Relaxed surfaces of Pt2SeS (P-4m2)

Miller indices refer to the conventional cell with roughly a = 3.6 Å, c = 6.3 Å. A slab's termination, or an adsorbate's site, needn't be the most stable one. Unless it was free, the lattice is the bulk crystal's, which may come from another functional.

A (101) slab (10 Pt, 5 S and 5 Se atoms), relaxed in r2SCAN with the first 6 atoms held:
20
Lattice="3.58 0 0 0 7.2265 0 0 0 28.2143" pbc="T T F"
S 0 0.953 11.775
Se 0 3.679 13.33
Pt 0 1.375 14.076
Pt 1.79 5.097 14.138
S 0 6.406 14.885
Se 0 1.906 16.44
Se 0 7.066 7.152
Pt 0 4.832 7.976
Pt 1.79 1.202 8.091
S 0 2.585 8.693
Se 0 5.44 10.232
Pt 1.79 6.902 10.935
Pt 0 3.132 10.964
Pt 0 6.827 17.192
Pt 1.79 3.317 17.293
S 0 4.652 17.957
Se 0 0.143 19.565
Pt 1.79 1.636 20.208
Pt 0 4.983 20.163
S 0 2.913 20.966

A (110) slab (12 Pt, 6 S and 6 Se atoms), relaxed in r2SCAN:
24
Lattice="5.0629 0 0 0 6.2774 0 0 0 29.4088" pbc="T T F"
Se 2.704 5.946 8.197
S 2.279 2.851 8.335
Pt 4.116 4.076 8.417
Pt 3.628 1.427 9.596
Pt 1.314 4.503 9.67
S 4.961 3.025 10.933
Se 0.027 6.207 10.881
Pt 1.218 1.579 12.178
Pt 3.765 4.597 12.164
S 2.476 3.117 13.441
Se 2.538 6.254 13.437
Pt 3.785 1.632 14.692
Pt 1.254 4.645 14.717
Se 0.006 0.023 15.972
S 5.008 3.161 15.968
Pt 1.234 1.68 17.245
Pt 3.749 4.699 17.231
Se 2.558 0.07 18.528
S 2.429 3.252 18.475
Pt 3.845 1.775 19.739
Pt 1.096 4.851 19.813
Pt 1.585 2.201 20.992
S 4.81 3.426 21.074
Se 0.173 0.332 21.211

A (102) slab (28 Pt, 14 S and 14 Se atoms), relaxed in r2SCAN with the first 24 atoms held:
56
Lattice="7.16 0 0 0 9.5222 0 0 0 29.5134" pbc="T T F"
Pt 1.79 5.214 11.83
Pt 5.37 5.214 11.83
Pt 0 8.547 12.916
Pt 3.58 8.547 12.916
Se 0 1.446 12.963
Se 3.58 1.446 12.963
S 0 6.208 12.963
S 3.58 6.208 12.963
Pt 1.79 2.522 14.19
Pt 5.37 2.522 14.19
S 0 3.516 15.323
S 3.58 3.516 15.323
Pt 0 5.855 15.276
Pt 3.58 5.855 15.276
Se 0 8.277 15.323
Se 3.58 8.277 15.323
Pt 1.79 9.353 16.55
Pt 5.37 9.353 16.55
Pt 0 3.163 17.636
Pt 3.58 3.163 17.636
S 0 0.824 17.683
S 3.58 0.824 17.683
Se 0 5.585 17.683
Se 3.58 5.585 17.683
S 3.731 2.544 7.614
S 7.009 2.544 7.614
Se 3.624 7.107 8.067
Se 7.116 7.107 8.067
Pt 3.855 4.728 8.257
Pt 6.885 4.728 8.257
Pt 1.79 1.778 8.388
Pt 5.37 1.456 8.714
Pt 1.79 7.952 9.441
Pt 5.37 8.166 9.399
Pt 0.217 1.701 10.563
Pt 3.363 1.701 10.563
Se 0.013 4.147 10.56
Se 3.567 4.147 10.56
S 0.058 8.907 10.623
S 3.522 8.907 10.623
Pt 1.79 6.639 18.926
Pt 5.37 6.653 18.956
Pt 0.149 0.471 19.998
Pt 3.431 0.471 19.998
Se 0.012 2.914 20.041
Se 3.568 2.914 20.041
S 0.029 7.702 19.991
S 3.551 7.702 19.991
Pt 1.79 4.093 21.16
Pt 5.37 4.103 21.167
Pt 0.278 7.313 22.17
Pt 3.302 7.313 22.17
S 0.005 5.089 22.296
S 3.575 5.089 22.296
Se 0.547 0.216 22.409
Se 3.033 0.216 22.409

A (100) slab (16 Pt, 8 S and 8 Se atoms), relaxed in r2SCAN:
32
Lattice="3.58 0 0 0 12.5549 0 0 0 28.5401" pbc="T T F"
Se 0 12.409 7.206
S 0 2.978 7.319
Pt 1.79 1.495 7.472
Pt 0 4.529 8.916
Pt 0 10.922 9.057
Pt 1.79 1.662 10.483
Se 0 6.325 10.607
Se 0 0.045 10.689
S 0 3.156 10.668
Pt 1.79 7.94 10.844
S 0 9.427 10.839
Pt 0 4.687 12.41
Pt 0 11.015 12.54
Se 0 6.358 14.177
Pt 1.79 7.993 14.17
S 0 3.217 14.251
S 0 9.495 14.289
Se 0 0.08 14.363
Pt 1.79 1.715 14.37
Pt 0 4.738 16
Pt 0 10.964 16.13
Pt 1.79 1.663 17.696
S 0 3.149 17.701
Se 0 0.047 17.934
Se 0 6.323 17.851
S 0 9.434 17.872
Pt 1.79 7.939 18.057
Pt 0 4.644 19.483
Pt 0 10.807 19.624
Pt 1.79 7.773 21.068
S 0 9.256 21.221
Se 0 6.132 21.334
